Relaxed structures: Pnma Sb2S3(100) on P21/c Pb2O3(100)

2 cells of Sb2S3(100) on 2 of Pb2O3(100), with [010] along [001]; the film is strained by +1.9% and +0.9% in the plane and −0.8% along its normal. The learned potential PET-MAD placed the film on the substrate, for up to three pairs of terminations. DFT then relaxed up to 6 Å on each side of the interface, with the rest of the substrate held and the rest of the film rigid, and the same atoms of each slab alone.

The interface (96 O, 64 Pb, 48 S and 32 Sb atoms), relaxed in r2SCAN+rVV10:
240
Lattice="0 7.8235 0 -11.3174 0 0 0 0 64" pbc="T T F"
Pb -7.101 3.003 7.166
Pb -1.442 3.003 7.166
Pb -7.046 6.915 7.165
Pb -1.387 6.915 7.165
O -10.779 3.888 7.28
O -5.121 3.888 7.28
O -9.026 7.802 7.277
O -3.368 7.802 7.277
O -6.247 1.151 8.379
O -0.589 1.151 8.379
O -7.895 5.063 8.379
O -2.237 5.063 8.379
Pb -9.893 0.432 9.062
Pb -4.234 0.432 9.062
Pb -9.91 4.344 9.062
Pb -4.252 4.344 9.062
O -8.764 2.39 9.223
O -3.106 2.39 9.223
O -11.037 6.3 9.229
O -5.379 6.3 9.229
O -6.024 3.634 10.306
O -0.365 3.634 10.306
O -8.12 7.547 10.305
O -2.461 7.547 10.305
Pb -7.049 1.659 10.4
Pb -1.39 1.659 10.4
Pb -7.098 5.57 10.4
Pb -1.439 5.57 10.4
O -10.753 0.9 11.014
O -5.095 0.9 11.014
O -9.053 4.809 11.015
O -3.395 4.809 11.015
O -7.77 2.048 12.343
O -2.111 2.048 12.343
O -6.377 5.96 12.343
O -0.718 5.96 12.343
Pb -9.959 2.694 12.472
Pb -4.3 2.694 12.472
Pb -9.847 6.606 12.472
Pb -4.188 6.606 12.472
Pb -7.129 0.368 14.018
Pb -1.47 0.368 14.018
Pb -7.018 4.28 14.018
Pb -1.359 4.28 14.018
O -10.599 1.014 14.147
O -4.941 1.014 14.147
O -9.206 4.926 14.147
O -3.547 4.926 14.147
O -7.972 2.185 15.391
O -2.313 2.185 15.391
O -6.175 6.097 15.391
O -0.516 6.097 15.391
Pb -9.878 1.354 16.104
Pb -4.219 1.354 16.104
Pb -9.927 5.266 16.104
Pb -4.269 5.266 16.104
O -10.936 3.303 16.259
O -5.278 3.303 16.259
O -8.869 7.215 16.259
O -3.211 7.215 16.259
O -6.04 0.712 17.189
O -0.381 0.712 17.189
O -8.107 4.623 17.189
O -2.448 4.623 17.189
Pb -7.098 2.66 17.345
Pb -1.439 2.66 17.345
Pb -7.049 6.572 17.345
Pb -1.39 6.572 17.345
O -9.004 1.829 18.058
O -3.346 1.829 18.058
O -10.801 5.741 18.058
O -5.142 5.741 18.058
O -6.377 3 19.302
O -0.718 3 19.302
O -7.77 6.912 19.302
O -2.111 6.912 19.302
Pb -9.847 3.647 19.43
Pb -4.188 3.647 19.43
Pb -9.959 7.558 19.43
Pb -4.3 7.558 19.43
Pb -7.018 1.32 20.977
Pb -1.359 1.32 20.977
Pb -7.129 5.232 20.977
Pb -1.47 5.232 20.977
O -9.206 1.966 21.106
O -3.547 1.966 21.106
O -10.599 5.878 21.106
O -4.941 5.878 21.106
O -6.175 3.138 22.35
O -0.516 3.138 22.35
O -7.972 7.049 22.35
O -2.313 7.049 22.35
Pb -9.927 2.307 23.062
Pb -4.269 2.307 23.062
Pb -9.878 6.218 23.062
Pb -4.219 6.218 23.062
O -10.936 0.343 23.218
O -5.278 0.343 23.218
O -8.869 4.255 23.218
O -3.211 4.255 23.218
O -8.107 1.664 24.148
O -2.448 1.664 24.148
O -6.04 5.576 24.148
O -0.381 5.576 24.148
Pb -7.049 3.613 24.304
Pb -1.39 3.613 24.304
Pb -7.098 7.524 24.304
Pb -1.439 7.524 24.304
O -10.801 2.781 25.017
O -5.142 2.781 25.017
O -9.004 6.693 25.017
O -3.346 6.693 25.017
O -6.377 0.041 26.261
O -0.718 0.041 26.261
O -7.77 3.953 26.261
O -2.111 3.953 26.261
Pb -9.847 0.687 26.389
Pb -4.188 0.687 26.389
Pb -9.959 4.599 26.389
Pb -4.3 4.599 26.389
Pb -7.129 2.272 27.936
Pb -1.47 2.272 27.936
Pb -7.018 6.184 27.936
Pb -1.359 6.184 27.936
O -10.599 2.919 28.065
O -4.941 2.919 28.065
O -9.206 6.83 28.065
O -3.547 6.83 28.065
O -6.156 0.197 29.266
O -7.983 4.046 29.328
O -0.616 0.172 29.365
O -2.276 4.103 29.353
Pb -9.927 3.268 30.045
Pb -4.178 3.289 30.019
O -5.314 5.208 30.039
Pb -10.004 7.213 29.974
Pb -4.237 7.199 30
O -8.873 1.306 30.138
O -3.175 1.325 30.211
O -10.966 5.213 30.184
O -5.931 2.564 31.138
O -8.142 6.51 31.08
Pb -7.052 0.577 31.176
O -0.404 2.64 31.246
Pb -7.083 4.57 31.213
O -2.531 6.558 31.219
Pb -1.469 4.587 31.343
Pb -1.425 0.659 31.437
O -5.205 7.469 31.907
O -10.734 7.734 31.934
O -9 3.756 31.972
O -3.447 3.939 32.016
O -7.397 1.288 33.095
O -6.16 4.603 33.096
O -0.679 5.293 33.131
Pb -9.721 5.862 33.241
Pb -9.581 1.836 33.34
Pb -4.272 5.915 33.253
O -2.358 0.893 33.351
Pb -5.362 2.442 33.408
Sb -1.744 1.442 35.178
S -10.768 3.88 35.164
Sb -1.316 5.502 35.246
S -11.207 7.571 35.236
S -7.966 6.021 35.873
S -8.423 1.855 36.195
S -3.313 7.748 36.498
S -3.575 3.677 36.811
Sb -9.86 3.589 37.439
Sb -9.027 7.554 37.377
Sb -5.399 2.045 37.697
Sb -5.701 5.777 37.681
S -0.724 5.583 37.816
S -0.407 2.008 37.967
Sb -2.132 3.755 38.884
S -6.728 3.852 38.859
S -6.951 7.601 38.893
Sb -2.429 7.627 38.902
S -4.03 5.902 39.642
S -4.063 1.681 39.696
S -9.803 3.798 40.791
S -9.803 7.709 40.791
Sb -8.072 1.876 41.439
Sb -8.072 5.788 41.439
S -1.285 1.823 41.711
S -1.285 5.735 41.711
S -6.32 3.796 42.529
S -6.32 7.708 42.529
Sb -0.038 3.782 42.78
Sb -0.038 7.694 42.78
Sb -3.996 1.863 43.438
Sb -3.996 5.774 43.438
S -9.049 1.842 43.694
S -9.049 5.753 43.694
S -2.763 3.819 44.521
S -2.763 7.731 44.521
Sb -7.289 3.762 44.79
Sb -7.289 7.674 44.79
S -5.551 1.841 45.426
S -5.551 5.752 45.426
S -11.208 3.806 46.471
S -11.208 7.718 46.471
Sb -1.624 1.818 47.117
Sb -1.624 5.729 47.117
S -8.413 1.85 47.39
S -8.413 5.762 47.39
S -3.383 3.8 48.212
S -3.383 7.712 48.212
Sb -9.658 3.81 48.461
Sb -9.658 7.722 48.461
Sb -5.701 1.829 49.125
Sb -5.701 5.74 49.125
S -0.657 1.832 49.376
S -0.657 5.744 49.376
S -6.94 3.779 50.199
S -6.94 7.691 50.199
Sb -2.415 3.82 50.469
Sb -2.415 7.732 50.469
S -4.149 1.839 51.115
S -4.149 5.751 51.115
S -9.889 3.781 52.115
S -9.889 7.692 52.115
Sb -8.126 1.831 52.77
Sb -8.126 5.743 52.77
S -1.34 1.821 53.133
S -1.34 5.733 53.133
S -6.401 3.781 53.819
S -6.401 7.692 53.819
Sb -0.015 3.781 54.151
Sb -0.015 7.693 54.151
Sb -3.854 1.829 54.837
Sb -3.854 5.741 54.837
S -9.136 1.823 55.005
S -9.136 5.735 55.005
S -2.765 3.782 56.008
S -2.765 7.694 56.008
Sb -7.255 3.788 56.094
Sb -7.255 7.699 56.094
S -5.608 1.828 56.745
S -5.608 5.74 56.745

The strained slab of Pnma Sb2S3(100) alone (48 S and 32 Sb atoms), relaxed in r2SCAN+rVV10:
80
Lattice="0 7.8235 0 -11.3174 0 0 0 0 35.84" pbc="T T F"
S -11.146 3.816 7.112
S -11.147 7.728 7.115
Sb -1.487 1.863 7.776
Sb -1.487 5.774 7.777
S -8.3 1.859 7.884
S -8.301 5.771 7.883
S -3.348 3.813 8.866
S -3.347 7.726 8.866
Sb -9.43 3.815 9.032
Sb -9.429 7.728 9.034
Sb -5.596 1.863 9.721
Sb -5.595 5.775 9.722
S -0.624 1.86 10.049
S -0.623 5.772 10.05
S -6.901 3.816 10.75
S -6.9 7.728 10.752
Sb -2.359 3.818 11.111
Sb -2.36 7.729 11.111
S -4.133 1.861 11.747
S -4.133 5.773 11.749
S -9.709 3.833 12.76
S -9.709 7.745 12.76
Sb -7.977 1.912 13.408
Sb -7.977 5.824 13.408
S -1.19 1.859 13.679
S -1.19 5.771 13.679
S -6.225 3.832 14.497
S -6.225 7.743 14.497
Sb -11.261 3.818 14.749
Sb -11.261 7.729 14.749
Sb -3.902 1.898 15.407
Sb -3.902 5.81 15.407
S -8.955 1.877 15.663
S -8.955 5.789 15.663
S -2.668 3.855 16.49
S -2.668 7.766 16.49
Sb -7.194 3.798 16.758
Sb -7.194 7.709 16.758
S -5.456 1.876 17.394
S -5.456 5.788 17.394
S -11.113 3.842 18.439
S -11.113 7.753 18.439
Sb -1.53 1.853 19.085
Sb -1.53 5.765 19.085
S -8.318 1.886 19.359
S -8.318 5.798 19.359
S -3.289 3.836 20.181
S -3.289 7.747 20.181
Sb -9.563 3.846 20.43
Sb -9.563 7.758 20.43
Sb -5.606 1.864 21.093
Sb -5.606 5.776 21.093
S -0.563 1.867 21.345
S -0.563 5.779 21.345
S -6.845 3.815 22.168
S -6.845 7.727 22.168
Sb -2.321 3.856 22.438
Sb -2.321 7.767 22.438
S -4.054 1.875 23.083
S -4.054 5.786 23.083
S -9.795 3.816 24.084
S -9.795 7.728 24.084
Sb -8.031 1.867 24.739
Sb -8.031 5.779 24.739
S -1.245 1.856 25.101
S -1.245 5.768 25.101
S -6.306 3.816 25.787
S -6.306 7.728 25.787
Sb -11.237 3.817 26.119
Sb -11.237 7.729 26.119
Sb -3.759 1.865 26.806
Sb -3.759 5.777 26.806
S -9.042 1.859 26.973
S -9.042 5.771 26.973
S -2.671 3.818 27.977
S -2.671 7.73 27.977
Sb -7.16 3.823 28.063
Sb -7.16 7.735 28.063
S -5.513 1.864 28.714
S -5.513 5.775 28.714
